Relaxed structures from a DFT study of Al on Ga's site at the I2 stacking fault on (0001) in GaN (P63mc)

They can include metastable forms and reference structures, such as a clean host or a free molecule. Learned potentials proposed many of the starting structures, and made any amorphous part.

A guest at one site (AlGa119N120), relaxed in r2SCAN:
240
Lattice="9.551 -5.5143 0 0 11.0286 0 -1.5918 -0.9191 25.9299" pbc="T T T"
N 4.776 -2.757 1.949
N 7.96 -2.757 1.949
N 0.001 0 1.949
N 3.184 0 1.949
N 6.368 0 1.949
N 1.593 2.757 1.949
N 4.776 2.757 1.949
N 7.96 2.757 1.949
N 0.001 5.515 1.949
N 3.184 5.515 1.949
N 6.368 5.515 1.949
N 1.593 8.272 1.949
Ga 6.368 -3.676 2.59
Ga 1.593 -0.919 2.59
Ga 4.776 -0.919 2.59
Ga 7.96 -0.919 2.59
Ga 0.001 1.838 2.59
Ga 3.184 1.838 2.59
Ga 6.368 1.838 2.59
Ga 1.593 4.595 2.59
Ga 4.776 4.596 2.59
Ga 7.96 4.596 2.59
Ga 0.001 7.353 2.59
Ga 3.184 7.353 2.59
N 6.368 -3.676 4.542
N 1.593 -0.919 4.542
N 4.776 -0.919 4.542
N 7.96 -0.919 4.542
N 0.001 1.838 4.542
N 3.184 1.838 4.542
N 6.368 1.838 4.542
N 1.593 4.595 4.542
N 4.776 4.596 4.542
N 7.96 4.596 4.542
N 0.001 7.352 4.542
N 3.184 7.352 4.542
Ga 4.776 -2.756 5.184
Ga 7.96 -2.757 5.183
Ga 0.001 0 5.183
Ga 3.184 0 5.183
Ga 6.368 0 5.184
Ga 1.593 2.757 5.183
Ga 4.776 2.757 5.183
Ga 7.96 2.758 5.184
Ga 0.001 5.514 5.184
Ga 3.184 5.514 5.183
Ga 6.369 5.514 5.184
Ga 1.593 8.272 5.183
N 4.776 -2.756 7.136
N 7.96 -2.757 7.135
N 0.001 0.001 7.135
N 3.184 0.001 7.135
N 6.367 0 7.136
N 1.593 2.757 7.135
N 4.776 2.757 7.135
N 7.96 2.759 7.136
N 0.001 5.514 7.136
N 3.184 5.514 7.136
N 6.369 5.514 7.136
N 1.593 8.272 7.135
Ga 6.368 -3.675 7.775
Ga 1.593 -0.919 7.777
Ga 4.774 -0.917 7.779
Ga 7.959 -0.919 7.775
Ga 0.001 1.838 7.777
Ga 3.184 1.838 7.777
Ga 6.368 1.839 7.775
Ga 1.593 4.593 7.779
Ga 4.777 4.596 7.775
Ga 7.962 4.597 7.779
Ga 0.001 7.352 7.775
Ga 3.184 7.352 7.775
N 6.367 -3.674 9.728
N 1.593 -0.919 9.728
N 4.771 -0.916 9.733
N 7.958 -0.918 9.728
N 0 1.839 9.728
N 3.185 1.839 9.728
N 6.37 1.84 9.728
N 1.593 4.589 9.733
N 4.778 4.596 9.728
N 7.965 4.599 9.733
N 0.001 7.351 9.728
N 3.184 7.351 9.728
Ga 4.774 -2.756 10.367
Ga 7.959 -2.756 10.366
Ga 0.006 0.003 10.376
Ga 3.179 0.003 10.376
Ga 6.366 0.002 10.367
Ga 1.593 2.751 10.376
Ga 4.777 2.758 10.366
Ga 7.962 2.758 10.367
Ga 0 5.512 10.367
Ga 3.185 5.512 10.367
Ga 6.37 5.516 10.367
Ga 1.593 8.27 10.366
N 4.771 -2.753 12.32
N 7.959 -2.756 12.319
N 0.043 0.024 12.337
N 3.142 0.025 12.337
N 6.362 0.003 12.32
N 1.593 2.709 12.337
N 4.777 2.758 12.319
N 7.965 2.761 12.32
N 0.002 5.508 12.321
N 3.183 5.508 12.321
N 6.374 5.517 12.321
N 1.593 8.271 12.319
Ga 7.971 -4.596 12.96
Ga 3.179 -1.828 12.96
Ga 6.367 -1.837 12.96
Al 1.592 0.919 12.962
Ga 4.765 0.919 12.96
Ga 7.96 0.919 12.96
Ga 0.007 3.667 12.96
Ga 3.178 3.667 12.96
Ga 6.369 3.677 12.96
Ga 1.593 6.433 12.96
Ga 4.776 6.434 12.96
Ga 0.006 9.201 12.96
N 7.961 -4.596 14.914
N 3.185 -1.837 14.914
N 6.369 -1.838 14.913
N 1.592 0.919 14.863
N 4.775 0.919 14.914
N 7.96 0.919 14.913
N 0.002 3.676 14.914
N 3.183 3.676 14.914
N 6.367 3.676 14.913
N 1.593 6.434 14.914
N 4.776 6.434 14.913
N 0 9.192 14.914
Ga 1.592 -0.911 15.548
Ga 0.007 1.835 15.548
Ga 3.178 1.835 15.548
Ga 6.369 -3.677 15.555
Ga 4.777 -0.919 15.556
Ga 7.961 -0.92 15.555
Ga 6.367 1.838 15.555
Ga 1.592 4.596 15.556
Ga 4.775 4.595 15.555
Ga 7.959 4.595 15.556
Ga 0.001 7.354 15.555
Ga 3.184 7.354 15.555
N 6.368 -3.676 17.507
N 1.592 -0.916 17.501
N 4.776 -0.919 17.508
N 7.96 -0.919 17.507
N 0.003 1.837 17.501
N 3.181 1.837 17.501
N 6.368 1.838 17.507
N 1.592 4.596 17.508
N 4.776 4.595 17.507
N 7.96 4.595 17.508
N 0.001 7.353 17.507
N 3.184 7.353 17.507
Ga 7.961 -4.595 18.145
Ga 3.183 -1.837 18.145
Ga 6.368 -1.838 18.148
Ga 1.592 0.919 18.148
Ga 4.775 0.92 18.145
Ga 7.96 0.919 18.148
Ga 0.001 3.675 18.145
Ga 3.184 3.675 18.145
Ga 6.368 3.676 18.148
Ga 1.593 6.434 18.148
Ga 4.776 6.434 18.147
Ga 0.002 9.192 18.145
N 7.961 -4.595 20.098
N 3.184 -1.837 20.098
N 6.368 -1.838 20.1
N 1.593 0.919 20.099
N 4.776 0.92 20.098
N 7.96 0.919 20.1
N 0.001 3.676 20.098
N 3.184 3.676 20.098
N 6.368 3.677 20.1
N 1.593 6.433 20.1
N 4.776 6.434 20.1
N 0.001 9.191 20.098
Ga 6.368 -3.676 20.74
Ga 1.593 -0.919 20.74
Ga 4.776 -0.919 20.739
Ga 7.96 -0.919 20.74
Ga 0.001 1.838 20.74
Ga 3.184 1.838 20.74
Ga 6.368 1.838 20.74
Ga 1.593 4.595 20.739
Ga 4.776 4.595 20.74
Ga 7.96 4.596 20.739
Ga 0.001 7.353 20.74
Ga 3.184 7.353 20.74
N 6.368 -3.676 22.692
N 1.593 -0.919 22.692
N 4.776 -0.919 22.692
N 7.96 -0.919 22.692
N 0.001 1.838 22.692
N 3.184 1.838 22.692
N 6.368 1.838 22.692
N 1.593 4.595 22.692
N 4.776 4.595 22.692
N 7.96 4.596 22.692
N 0.001 7.353 22.692
N 3.184 7.353 22.692
Ga 7.96 -4.595 23.333
Ga 3.184 -1.838 23.333
Ga 6.368 -1.838 23.333
Ga 1.593 0.919 23.334
Ga 4.776 0.919 23.333
Ga 7.96 0.919 23.333
Ga 0.001 3.677 23.333
Ga 3.184 3.676 23.333
Ga 6.368 3.676 23.333
Ga 1.593 6.434 23.333
Ga 4.776 6.434 23.333
Ga 0.001 9.191 23.333
N 7.96 -4.595 25.285
N 3.184 -1.838 25.285
N 6.368 -1.838 25.285
N 1.593 0.919 25.286
N 4.776 0.919 25.285
N 7.96 0.919 25.285
N 0.001 3.677 25.286
N 3.184 3.676 25.285
N 6.368 3.676 25.285
N 1.593 6.434 25.285
N 4.776 6.434 25.285
N 0.001 9.191 25.285
Ga 3.184 -3.676 25.926
Ga 6.368 -3.676 25.926
Ga -1.591 -0.919 25.926
Ga 1.593 -0.919 25.926
Ga 4.776 -0.919 25.927
Ga 0.001 1.838 25.926
Ga 3.184 1.838 25.927
Ga 6.368 1.838 25.926
Ga -1.591 4.596 25.926
Ga 1.593 4.596 25.927
Ga 4.776 4.596 25.926
Ga 0.001 7.353 25.926

A guest at one site (AlGa119N120), relaxed in r2SCAN:
240
Lattice="9.551 -5.5143 0 0 11.0286 0 -1.5918 -0.9191 25.9299" pbc="T T T"
Ga 4.776 -2.757 -0.001
Ga 7.959 -2.757 -0.002
Ga 0 0 -0.002
Ga 3.184 0 -0.002
Ga 6.367 0 -0.002
Ga 1.592 2.757 -0.002
Ga 4.775 2.757 -0.001
Ga 7.959 2.757 -0.002
Ga 0 5.514 -0.001
Ga 3.184 5.514 -0.002
Ga 6.367 5.514 -0.002
Ga 1.592 8.271 -0.002
N 0 0 1.95
N 4.776 -2.757 1.951
N 7.959 -2.757 1.95
N 3.184 0 1.95
N 6.367 0 1.951
N 1.592 2.757 1.95
N 4.775 2.757 1.951
N 7.959 2.757 1.95
N 0 5.514 1.951
N 3.184 5.514 1.951
N 6.367 5.514 1.95
N 1.592 8.271 1.95
Ga 6.368 -3.677 2.592
Ga 1.592 -0.919 2.591
Ga 4.775 -0.919 2.592
Ga 7.959 -0.92 2.592
Ga 0 1.838 2.591
Ga 3.183 1.838 2.592
Ga 6.368 1.838 2.592
Ga 1.592 4.595 2.592
Ga 4.776 4.595 2.592
Ga 7.959 4.595 2.591
Ga 0 7.353 2.592
Ga 3.183 7.352 2.592
N 6.368 -3.677 4.545
N 1.592 -0.919 4.542
N 4.775 -0.919 4.544
N 7.959 -0.92 4.544
N 0 1.838 4.542
N 3.183 1.838 4.545
N 6.368 1.838 4.544
N 1.592 4.594 4.544
N 4.776 4.596 4.544
N 7.959 4.595 4.542
N 0 7.353 4.545
N 3.183 7.353 4.544
Ga 4.776 -2.757 5.184
Ga 7.961 -2.758 5.186
Ga 0 0 5.183
Ga 3.182 -0.001 5.186
Ga 6.367 0 5.185
Ga 1.591 2.756 5.186
Ga 4.775 2.757 5.184
Ga 7.959 2.759 5.186
Ga 0 5.514 5.184
Ga 3.184 5.514 5.184
Ga 6.369 5.513 5.186
Ga 1.592 8.273 5.186
N 4.776 -2.757 7.136
N 7.962 -2.759 7.139
N 0 0 7.132
N 3.181 -0.001 7.139
N 6.367 0 7.137
N 1.589 2.755 7.139
N 4.775 2.757 7.136
N 7.96 2.76 7.139
N 0 5.514 7.136
N 3.184 5.514 7.137
N 6.37 5.513 7.139
N 1.592 8.274 7.139
Ga 6.367 -3.676 7.777
Ga 1.588 -0.917 7.785
Ga 4.775 -0.919 7.777
Ga 7.96 -0.92 7.777
Ga 0 1.833 7.785
Ga 3.184 1.838 7.777
Ga 6.368 1.839 7.777
Ga 1.591 4.594 7.777
Ga 4.777 4.595 7.777
Ga 7.964 4.597 7.785
Ga 0 7.352 7.777
Ga 3.183 7.353 7.777
N 6.367 -3.676 9.728
N 1.552 -0.896 9.743
N 4.77 -0.918 9.728
N 7.961 -0.925 9.728
N 0 1.792 9.743
N 3.184 1.838 9.728
N 6.372 1.842 9.728
N 1.59 4.589 9.728
N 4.781 4.597 9.728
N 7.999 4.618 9.743
N 0 7.352 9.728
N 3.18 7.356 9.728
Ga 4.775 -2.757 10.367
Ga 7.966 -2.766 10.365
Al 0 0 10.359
Ga 3.173 -0.001 10.365
Ga 6.367 0 10.365
Ga 1.586 2.749 10.365
Ga 4.776 2.757 10.367
Ga 7.963 2.767 10.365
Ga 0 5.514 10.367
Ga 3.184 5.514 10.365
Ga 6.378 5.513 10.365
Ga 1.588 8.281 10.365
N 4.776 -2.758 12.32
N 7.961 -2.757 12.319
N 0 0 12.263
N 3.183 -0.001 12.319
N 6.367 0 12.319
N 1.59 2.757 12.319
N 4.775 2.756 12.32
N 7.959 2.758 12.319
N 0 5.515 12.32
N 3.184 5.514 12.319
N 6.368 5.513 12.319
N 1.592 8.272 12.319
Ga 7.966 -4.6 12.95
Ga 1.585 0.915 12.95
Ga 0 9.199 12.95
Ga 3.185 -1.839 12.961
Ga 6.369 -1.839 12.96
Ga 4.774 0.918 12.96
Ga 7.959 0.92 12.96
Ga 0 3.677 12.961
Ga 3.182 3.675 12.96
Ga 6.366 3.675 12.961
Ga 1.592 6.435 12.96
Ga 4.777 6.432 12.96
N 7.962 -4.597 14.905
N 3.184 -1.839 14.914
N 6.368 -1.839 14.913
N 1.589 0.917 14.905
N 4.775 0.918 14.913
N 7.959 0.92 14.913
N 0 3.677 14.914
N 3.183 3.676 14.913
N 6.367 3.676 14.914
N 1.592 6.434 14.913
N 4.776 6.432 14.913
N 0 9.194 14.905
Ga 6.37 -3.678 15.553
Ga 1.592 -0.919 15.554
Ga 4.776 -0.92 15.557
Ga 7.959 -0.918 15.557
Ga 0 1.838 15.554
Ga 3.181 1.836 15.553
Ga 6.366 1.838 15.557
Ga 1.591 4.596 15.557
Ga 4.775 4.594 15.557
Ga 7.959 4.595 15.554
Ga 0 7.355 15.553
Ga 3.184 7.352 15.557
N 6.368 -3.677 17.506
N 1.592 -0.919 17.506
N 4.776 -0.92 17.508
N 7.959 -0.919 17.508
N 0 1.838 17.506
N 3.182 1.837 17.506
N 6.367 1.838 17.508
N 1.592 4.595 17.508
N 4.775 4.595 17.508
N 7.959 4.595 17.506
N 0 7.353 17.506
N 3.184 7.352 17.508
Ga 7.96 -4.596 18.148
Ga 3.183 -1.838 18.148
Ga 6.368 -1.839 18.148
Ga 1.591 0.919 18.148
Ga 4.775 0.919 18.148
Ga 7.959 0.919 18.148
Ga 0 3.676 18.148
Ga 3.183 3.675 18.148
Ga 6.367 3.676 18.148
Ga 1.591 6.434 18.148
Ga 4.776 6.433 18.148
Ga 0 9.191 18.148
N 7.959 -4.595 20.1
N 3.183 -1.838 20.1
N 6.367 -1.839 20.1
N 1.592 0.919 20.1
N 4.775 0.919 20.1
N 7.959 0.919 20.1
N 0 3.676 20.1
N 3.184 3.676 20.1
N 6.367 3.676 20.1
N 1.592 6.433 20.1
N 4.776 6.433 20.1
N 0 9.19 20.1
Ga 6.367 -3.676 20.742
Ga 1.592 -0.919 20.742
Ga 4.775 -0.919 20.741
Ga 7.959 -0.919 20.741
Ga 0 1.838 20.742
Ga 3.183 1.838 20.742
Ga 6.367 1.838 20.741
Ga 1.592 4.595 20.741
Ga 4.775 4.595 20.741
Ga 7.959 4.595 20.742
Ga 0 7.352 20.742
Ga 3.184 7.352 20.741
N 6.367 -3.676 22.694
N 1.592 -0.919 22.694
N 4.775 -0.919 22.694
N 7.959 -0.919 22.694
N 0 1.838 22.694
N 3.184 1.838 22.694
N 6.367 1.838 22.694
N 1.592 4.595 22.694
N 4.775 4.595 22.694
N 7.959 4.595 22.694
N 0 7.352 22.694
N 3.184 7.352 22.694
Ga 7.959 -4.595 23.335
Ga 3.184 -1.838 23.335
Ga 6.367 -1.838 23.335
Ga 1.592 0.919 23.335
Ga 4.775 0.919 23.335
Ga 7.959 0.919 23.335
Ga 0 3.676 23.335
Ga 3.184 3.676 23.335
Ga 6.367 3.676 23.335
Ga 1.592 6.433 23.335
Ga 4.775 6.433 23.335
Ga 0 9.19 23.335
N 7.959 -4.595 25.287
N 3.184 -1.838 25.287
N 6.367 -1.838 25.287
N 1.592 0.919 25.287
N 4.775 0.919 25.287
N 7.959 0.919 25.287
N 0 3.676 25.287
N 3.184 3.676 25.287
N 6.367 3.676 25.287
N 1.592 6.433 25.287
N 4.775 6.433 25.287
N 0 9.19 25.287

A guest at one site (AlGa119N120), relaxed in r2SCAN:
240
Lattice="9.551 -5.5143 0 0 11.0286 0 -1.5918 -0.9191 25.9299" pbc="T T T"
N 4.776 -2.757 1.948
N 7.96 -2.757 1.948
N 0.001 0 1.947
N 3.184 0 1.948
N 6.368 0 1.948
N 1.592 2.757 1.948
N 4.776 2.757 1.948
N 7.96 2.757 1.948
N 0.001 5.514 1.948
N 3.184 5.514 1.948
N 6.368 5.514 1.948
N 1.592 8.271 1.948
Ga 6.368 -3.676 2.589
Ga 1.592 -0.919 2.589
Ga 4.776 -0.919 2.589
Ga 7.96 -0.919 2.589
Ga 0.001 1.838 2.589
Ga 3.184 1.838 2.589
Ga 6.368 1.838 2.589
Ga 1.592 4.595 2.589
Ga 4.776 4.595 2.589
Ga 7.96 4.595 2.589
Ga 0.001 7.352 2.589
Ga 3.184 7.352 2.589
N 6.368 -3.676 4.541
N 1.592 -0.919 4.541
N 4.776 -0.919 4.541
N 7.96 -0.919 4.541
N 0.001 1.838 4.541
N 3.184 1.838 4.541
N 6.368 1.838 4.541
N 1.592 4.595 4.541
N 4.776 4.595 4.541
N 7.96 4.595 4.541
N 0.001 7.352 4.541
N 3.184 7.352 4.541
Ga 4.776 -2.757 5.182
Ga 7.96 -2.757 5.182
Ga 0.001 0 5.182
Ga 3.184 0 5.182
Ga 6.368 0 5.182
Ga 1.592 2.757 5.182
Ga 4.776 2.757 5.182
Ga 7.96 2.757 5.182
Ga 0 5.514 5.182
Ga 3.184 5.514 5.182
Ga 6.368 5.514 5.182
Ga 1.593 8.271 5.182
N 4.776 -2.757 7.134
N 7.96 -2.757 7.134
N 0.001 0 7.134
N 3.184 0 7.134
N 6.368 0 7.134
N 1.592 2.757 7.134
N 4.776 2.757 7.134
N 7.96 2.757 7.134
N 0 5.514 7.134
N 3.184 5.514 7.134
N 6.368 5.514 7.134
N 1.593 8.271 7.134
Ga 6.368 -3.676 7.775
Ga 1.593 -0.919 7.776
Ga 4.776 -0.919 7.776
Ga 7.959 -0.919 7.776
Ga 0.001 1.838 7.776
Ga 3.184 1.838 7.776
Ga 6.368 1.838 7.776
Ga 1.592 4.595 7.776
Ga 4.776 4.595 7.776
Ga 7.961 4.596 7.776
Ga 0.001 7.352 7.775
Ga 3.184 7.352 7.776
N 6.368 -3.676 9.726
N 1.593 -0.919 9.728
N 4.776 -0.919 9.728
N 7.958 -0.918 9.729
N 0.001 1.839 9.728
N 3.184 1.838 9.728
N 6.368 1.839 9.728
N 1.592 4.595 9.728
N 4.777 4.595 9.728
N 7.962 4.596 9.729
N 0.001 7.352 9.726
N 3.184 7.35 9.729
Ga 4.776 -2.758 10.366
Ga 7.959 -2.757 10.366
Ga 0.003 0.001 10.369
Ga 3.184 0 10.368
Ga 6.366 0.001 10.369
Ga 1.593 2.757 10.368
Ga 4.776 2.757 10.368
Ga 7.961 2.758 10.366
Ga 0 5.515 10.366
Ga 3.184 5.512 10.369
Ga 6.369 5.515 10.366
Ga 1.593 8.271 10.366
N 4.776 -2.759 12.32
N 7.958 -2.756 12.32
N 0.006 0.003 12.326
N 3.184 -0.001 12.322
N 6.363 0.003 12.326
N 1.592 2.757 12.322
N 4.777 2.757 12.322
N 7.961 2.758 12.32
N -0.001 5.515 12.32
N 3.184 5.508 12.326
N 6.37 5.515 12.32
N 1.593 8.269 12.32
Ga 7.961 -4.594 12.962
Ga 3.184 -1.84 12.961
Ga 6.366 -1.837 12.962
Ga 1.598 0.922 12.972
Ga 4.771 0.922 12.972
Ga 7.958 0.921 12.962
Ga -0.001 3.677 12.961
Ga 3.184 3.67 12.972
Ga 6.369 3.677 12.961
Ga 1.592 6.431 12.962
Ga 4.776 6.431 12.962
Ga 0.003 9.191 12.962
N 7.966 -4.593 14.915
N 3.184 -1.839 14.913
N 6.363 -1.834 14.915
N 1.634 0.943 14.933
N 4.734 0.943 14.933
N 7.954 0.922 14.915
N 3.184 3.628 14.933
N -0.001 3.677 14.913
N 6.369 3.677 14.913
N 1.593 6.427 14.915
N 4.775 6.427 14.915
N 0.006 9.194 14.915
Ga 6.368 -3.676 15.557
Ga 1.598 -0.91 15.556
Ga 4.771 -0.91 15.556
Ga 7.959 -0.918 15.557
Ga 0.011 1.838 15.556
Al 3.184 1.838 15.56
Ga 6.357 1.838 15.556
Ga 1.598 4.586 15.556
Ga 4.771 4.586 15.556
Ga 7.961 4.596 15.557
Ga 0.001 7.352 15.557
Ga 3.184 7.351 15.557
N 6.368 -3.676 17.508
N 1.593 -0.919 17.508
N 4.775 -0.919 17.508
N 7.959 -0.919 17.508
N 0.001 1.838 17.508
N 3.184 1.838 17.459
N 6.367 1.838 17.508
N 1.593 4.594 17.508
N 4.776 4.594 17.508
N 7.96 4.596 17.508
N 0.001 7.352 17.508
N 3.184 7.352 17.508
Ga 7.961 -4.595 18.147
Ga 3.184 -1.839 18.147
Ga 6.367 -1.837 18.147
Ga 1.599 0.923 18.14
Ga 4.769 0.923 18.14
Ga 7.959 0.92 18.147
Ga 0 3.677 18.147
Ga 3.184 3.669 18.14
Ga 6.369 3.677 18.147
Ga 1.592 6.432 18.147
Ga 4.776 6.432 18.147
Ga 0.002 9.191 18.147
N 7.96 -4.595 20.099
N 3.184 -1.838 20.099
N 6.368 -1.838 20.099
N 1.595 0.921 20.093
N 4.773 0.921 20.093
N 7.959 0.919 20.099
N 0 3.676 20.099
N 3.184 3.673 20.093
N 6.368 3.676 20.099
N 1.592 6.433 20.099
N 4.776 6.433 20.099
N 0.001 9.191 20.099
Ga 6.368 -3.676 20.74
Ga 1.593 -0.918 20.737
Ga 4.776 -0.918 20.737
Ga 7.96 -0.919 20.74
Ga 0.002 1.838 20.737
Ga 3.184 1.838 20.74
Ga 6.366 1.838 20.737
Ga 1.593 4.594 20.737
Ga 4.775 4.594 20.737
Ga 7.96 4.595 20.74
Ga 0.001 7.352 20.74
Ga 3.184 7.352 20.74
N 6.368 -3.676 22.692
N 1.592 -0.918 22.69
N 4.776 -0.918 22.69
N 7.96 -0.919 22.692
N 0.001 1.838 22.69
N 3.184 1.838 22.692
N 6.367 1.838 22.69
N 1.593 4.595 22.69
N 4.775 4.595 22.69
N 7.96 4.595 22.692
N 0.001 7.352 22.692
N 3.184 7.353 22.692
Ga 7.96 -4.595 23.332
Ga 3.184 -1.838 23.331
Ga 6.368 -1.838 23.332
Ga 1.592 0.919 23.333
Ga 4.776 0.919 23.333
Ga 7.959 0.919 23.332
Ga 0.001 3.676 23.331
Ga 3.184 3.676 23.333
Ga 6.368 3.676 23.331
Ga 1.592 6.433 23.332
Ga 4.776 6.433 23.332
Ga 0.001 9.191 23.332
N 7.96 -4.595 25.284
N 3.184 -1.838 25.284
N 6.368 -1.838 25.284
N 1.592 0.919 25.285
N 4.776 0.919 25.285
N 7.96 0.919 25.284
N 0.001 3.676 25.284
N 3.184 3.676 25.285
N 6.368 3.676 25.284
N 1.592 6.433 25.284
N 4.776 6.433 25.284
N 0.001 9.191 25.284
Ga 3.184 -3.676 25.925
Ga 6.368 -3.676 25.925
Ga -1.591 -0.919 25.925
Ga 1.592 -0.919 25.925
Ga 4.776 -0.919 25.925
Ga 0.001 1.838 25.925
Ga 3.184 1.838 25.926
Ga 6.368 1.838 25.925
Ga -1.591 4.595 25.925
Ga 1.592 4.595 25.925
Ga 4.776 4.595 25.925
Ga 0.001 7.352 25.925
